Relaxed structures: Ni(111) on WO3(010) (monoclinic tungsten trioxide structure)

The metal film is strained to fit the substrate, and the learned potential PET-MAD placed it. DFT then relaxed the substrate's upper half and the film's two nearest planes, with the rest of the film rigid.

The substrate's slab alone (96 O and 32 W atoms), relaxed in r2SCAN+rVV10:
128
Lattice="-4.9554 5.3286 0 -10.8923 -10.6573 0 0 0 33.9539" pbc="T T F"
O -13.332 -5.062 5.506
O -10.078 -2.541 5.5
O -7.886 0.267 5.506
O -4.631 2.788 5.5
O -11.839 -6.628 7.172
O -6.818 -6.534 7.168
W -13.053 -5.098 7.167
W -10.271 -2.454 7.171
O -6.393 -1.299 7.172
O -1.372 -1.205 7.168
W -7.607 0.231 7.167
W -4.825 2.874 7.171
O -11.715 -3.875 7.33
O -6.269 1.454 7.33
O -12.058 -9.302 7.449
O -6.612 -3.973 7.449
O -14.489 -6.492 7.599
O -9.122 -3.933 7.634
O -9.043 -1.163 7.599
O -3.675 1.396 7.634
O -9.434 -9.123 7.674
O -3.988 -3.794 7.674
W -10.907 -8.024 7.947
W -5.461 -2.696 7.947
O -9.386 -6.577 7.955
W -8.034 -5.403 7.977
O -3.939 -1.248 7.955
W -2.587 -0.074 7.977
O -12.796 -5.304 9.489
O -10.701 -2.441 9.48
O -7.35 0.025 9.489
O -5.255 2.887 9.48
O -11.216 -7.94 9.642
O -7.598 -5.347 9.649
O -5.769 -2.612 9.642
O -2.152 -0.018 9.649
O -9.368 -9.124 11.185
W -13.015 -5.136 11.204
O -9.081 -3.785 11.218
O -3.922 -3.795 11.185
W -10.371 -2.43 11.188
W -7.569 0.192 11.204
O -3.635 1.543 11.218
W -4.925 2.899 11.188
O -9.55 -6.483 11.272
O -14.661 -6.399 11.279
O -4.104 -1.154 11.272
O -9.214 -1.071 11.279
O -11.668 -4.022 11.624
O -6.222 1.307 11.624
W -8.206 -5.394 11.748
W -2.759 -0.066 11.748
O -11.989 -9.434 11.836
W -10.837 -8.072 11.793
O -12.137 -6.699 11.801
O -6.543 -4.106 11.836
W -5.391 -2.744 11.793
O -11.85 -1.425 11.801
O -6.691 -1.37 11.801
O -6.404 3.903 11.801
O -10.335 -7.936 13.429
O -8.443 -5.219 13.435
O -4.888 -2.607 13.429
O -2.996 0.11 13.435
O -13.643 -5.219 13.567
O -10.089 -2.607 13.574
O -8.197 0.11 13.567
O -4.643 2.721 13.574
O -12.098 -6.758 15.199
O -6.941 -6.703 15.198
O -11.743 -4.11 15.167
W -10.595 -2.746 15.209
O -6.651 -1.431 15.198
O -1.495 -1.375 15.197
O -6.297 1.218 15.168
W -5.148 2.583 15.209
W -13.408 -5.397 15.254
W -7.961 -0.07 15.254
O -11.914 -9.355 15.372
O -6.467 -4.027 15.371
O -14.754 -6.484 15.73
O -9.463 -6.401 15.722
O -9.307 -1.156 15.73
O -4.017 -1.073 15.722
O -9.326 -9.116 15.785
W -10.619 -7.761 15.812
W -7.816 -5.138 15.793
O -9.123 -3.796 15.816
O -3.878 -3.788 15.785
W -5.172 -2.435 15.81
W -2.37 0.191 15.791
O -3.677 1.532 15.817
O -12.799 -5.356 17.353
O -10.972 -2.613 17.358
O -7.353 -0.029 17.354
O -5.528 2.717 17.358
O -10.951 -7.776 17.519
O -7.596 -5.307 17.507
O -5.506 -2.45 17.518
O -2.148 0.021 17.506
W -13.233 -5.427 19.025
W -7.787 -0.099 19.027
O -14.527 -6.667 19.053
W -10.67 -2.708 19.053
O -9.08 -1.34 19.057
W -5.226 2.623 19.052
O -9.259 -3.885 19.315
O -3.813 1.448 19.316
O -9.238 -6.575 19.399
O -14.396 -4.016 19.357
O -3.794 -1.245 19.39
O -8.95 1.314 19.358
O -11.888 -3.922 19.553
O -6.441 1.406 19.554
O -12.026 -9.166 19.673
O -6.579 -3.837 19.671
W -10.52 -7.813 19.827
O -11.963 -6.492 19.836
W -7.863 -5.119 19.827
W -5.073 -2.483 19.824
O -11.537 -1.264 19.819
O -6.516 -1.165 19.841
W -2.419 0.21 19.825
O -6.093 4.065 19.82
O -10.324 -7.91 21.497
O -8.15 -5.093 21.488
O -4.87 -2.579 21.493
O -2.705 0.226 21.485

The substrate's slab alone (96 O and 32 W atoms), relaxed in r2SCAN+rVV10:
128
Lattice="-4.9554 5.3286 0 -10.8923 -10.6573 0 0 0 33.9539" pbc="T T F"
O -13.332 -5.062 5.506
O -10.078 -2.541 5.5
O -7.886 0.267 5.506
O -4.631 2.788 5.5
O -11.839 -6.628 7.172
O -6.818 -6.534 7.168
W -13.053 -5.098 7.167
W -10.271 -2.454 7.171
O -6.393 -1.299 7.172
O -1.372 -1.205 7.168
W -7.607 0.231 7.167
W -4.825 2.874 7.171
O -11.715 -3.875 7.33
O -6.269 1.454 7.33
O -12.058 -9.302 7.449
O -6.612 -3.973 7.449
O -14.489 -6.492 7.599
O -9.122 -3.933 7.634
O -9.043 -1.163 7.599
O -3.675 1.396 7.634
O -9.434 -9.123 7.674
O -3.988 -3.794 7.674
W -10.907 -8.024 7.947
W -5.461 -2.696 7.947
O -9.386 -6.577 7.955
W -8.034 -5.403 7.977
O -3.939 -1.248 7.955
W -2.587 -0.074 7.977
O -12.796 -5.304 9.489
O -10.701 -2.441 9.48
O -7.35 0.025 9.489
O -5.255 2.887 9.48
O -11.216 -7.94 9.642
O -7.598 -5.347 9.649
O -5.769 -2.612 9.642
O -2.152 -0.018 9.649
O -9.368 -9.124 11.185
W -13.015 -5.136 11.204
O -9.081 -3.785 11.218
O -3.922 -3.795 11.185
W -10.371 -2.43 11.188
W -7.569 0.192 11.204
O -3.635 1.543 11.218
W -4.925 2.899 11.188
O -9.55 -6.483 11.272
O -14.661 -6.399 11.279
O -4.104 -1.154 11.272
O -9.214 -1.071 11.279
O -11.668 -4.022 11.624
O -6.222 1.307 11.624
W -8.206 -5.394 11.748
W -2.759 -0.066 11.748
O -11.989 -9.434 11.836
W -10.837 -8.072 11.793
O -12.137 -6.699 11.801
O -6.543 -4.106 11.836
W -5.391 -2.744 11.793
O -11.85 -1.425 11.801
O -6.691 -1.37 11.801
O -6.404 3.903 11.801
O -10.335 -7.936 13.429
O -8.443 -5.219 13.435
O -4.888 -2.607 13.429
O -2.996 0.11 13.435
O -13.643 -5.219 13.567
O -10.089 -2.607 13.574
O -8.197 0.11 13.567
O -4.643 2.721 13.574
O -12.095 -6.754 15.2
O -6.937 -6.699 15.201
O -11.743 -4.106 15.168
W -10.592 -2.744 15.21
O -6.649 -1.425 15.2
O -1.491 -1.371 15.201
O -6.297 1.222 15.168
W -5.146 2.585 15.21
W -13.407 -5.395 15.254
W -7.961 -0.066 15.254
O -11.914 -9.351 15.377
O -6.468 -4.022 15.377
O -14.751 -6.483 15.731
O -9.46 -6.4 15.726
O -9.305 -1.154 15.731
O -4.014 -1.071 15.726
O -9.326 -9.114 15.785
W -10.617 -7.759 15.814
W -7.814 -5.136 15.799
O -9.123 -3.795 15.818
O -3.88 -3.786 15.785
W -5.171 -2.43 15.814
W -2.367 0.192 15.799
O -3.677 1.533 15.818
O -12.799 -5.348 17.354
O -10.972 -2.613 17.361
O -7.353 -0.02 17.354
O -5.526 2.716 17.361
O -10.95 -7.772 17.522
O -7.593 -5.303 17.512
O -5.504 -2.443 17.522
O -2.147 0.025 17.512
O -14.585 -6.581 19.048
W -13.236 -5.405 19.026
O -9.139 -1.252 19.048
W -7.789 -0.076 19.026
W -10.663 -2.698 19.055
W -5.216 2.631 19.055
O -9.191 -3.799 19.326
O -3.745 1.53 19.326
O -9.288 -6.496 19.398
O -14.326 -3.937 19.367
O -3.841 -1.168 19.398
O -8.88 1.392 19.367
O -11.816 -3.973 19.555
O -6.37 1.356 19.555
O -11.963 -9.204 19.678
O -6.517 -3.875 19.678
W -10.518 -7.784 19.832
O -12.018 -6.533 19.836
W -7.854 -5.1 19.835
W -5.072 -2.455 19.832
O -11.593 -1.299 19.831
O -6.572 -1.205 19.836
W -2.408 0.228 19.835
O -6.147 4.029 19.831
O -10.318 -7.869 21.502
O -8.141 -5.068 21.495
O -4.871 -2.541 21.502
O -2.695 0.261 21.495

The strained film alone (84 Ni atoms), relaxed in r2SCAN+rVV10:
84
Lattice="-4.9554 5.3286 0 -10.8923 -10.6573 0 0 0 33.9539" pbc="T T F"
Ni -10.159 -9.608 23.83
Ni -11.81 -7.832 23.83
Ni -9.31 -7.324 23.83
Ni -13.462 -6.055 23.83
Ni -10.962 -5.548 23.83
Ni -8.462 -5.04 23.83
Ni -5.962 -4.533 23.83
Ni -12.614 -3.772 23.83
Ni -10.114 -3.264 23.83
Ni -7.614 -2.757 23.83
Ni -5.114 -2.249 23.83
Ni -2.614 -1.742 23.83
Ni -11.766 -1.488 23.83
Ni -9.266 -0.981 23.83
Ni -6.766 -0.473 23.83
Ni -4.266 0.034 23.83
Ni -1.766 0.542 23.83
Ni -8.418 1.303 23.83
Ni -5.918 1.811 23.83
Ni -3.418 2.318 23.83
Ni -5.07 4.094 23.83
Ni -11.542 -9.22 25.802
Ni -9.042 -8.713 25.802
Ni -13.194 -7.444 25.802
Ni -10.694 -6.937 25.802
Ni -8.194 -6.429 25.802
Ni -14.845 -5.668 25.802
Ni -12.345 -5.16 25.802
Ni -9.845 -4.653 25.802
Ni -7.346 -4.145 25.802
Ni -4.846 -3.638 25.802
Ni -11.497 -2.877 25.802
Ni -8.997 -2.369 25.802
Ni -6.497 -1.862 25.802
Ni -3.998 -1.354 25.802
Ni -1.498 -0.847 25.802
Ni -10.649 -0.593 25.802
Ni -8.149 -0.086 25.802
Ni -5.649 0.422 25.802
Ni -3.149 0.929 25.802
Ni -7.301 2.198 25.802
Ni -4.801 2.706 25.802
Ni -10.427 -8.331 27.782
Ni -12.079 -6.555 27.782
Ni -9.579 -6.048 27.782
Ni -7.079 -5.54 27.782
Ni -13.731 -4.779 27.782
Ni -11.231 -4.271 27.782
Ni -8.731 -3.764 27.782
Ni -6.231 -3.256 27.782
Ni -3.731 -2.749 27.782
Ni -12.883 -2.495 27.782
Ni -10.383 -1.988 27.782
Ni -7.883 -1.48 27.782
Ni -5.383 -0.973 27.782
Ni -2.883 -0.465 27.782
Ni -0.383 0.042 27.782
Ni -9.535 0.296 27.782
Ni -7.035 0.803 27.782
Ni -4.535 1.311 27.782
Ni -2.035 1.818 27.782
Ni -6.187 3.087 27.782
Ni -3.687 3.595 27.782
Ni -10.159 -9.685 29.783
Ni -11.811 -7.909 29.783
Ni -9.311 -7.401 29.783
Ni -13.463 -6.132 29.783
Ni -10.963 -5.625 29.783
Ni -8.463 -5.117 29.783
Ni -5.963 -4.61 29.783
Ni -12.615 -3.849 29.783
Ni -10.115 -3.341 29.783
Ni -7.615 -2.834 29.783
Ni -5.115 -2.326 29.783
Ni -2.615 -1.819 29.783
Ni -11.767 -1.565 29.783
Ni -9.267 -1.057 29.783
Ni -6.767 -0.55 29.783
Ni -4.267 -0.042 29.783
Ni -1.767 0.465 29.783
Ni -8.419 1.226 29.783
Ni -5.919 1.734 29.783
Ni -3.419 2.241 29.783
Ni -5.071 4.018 29.783
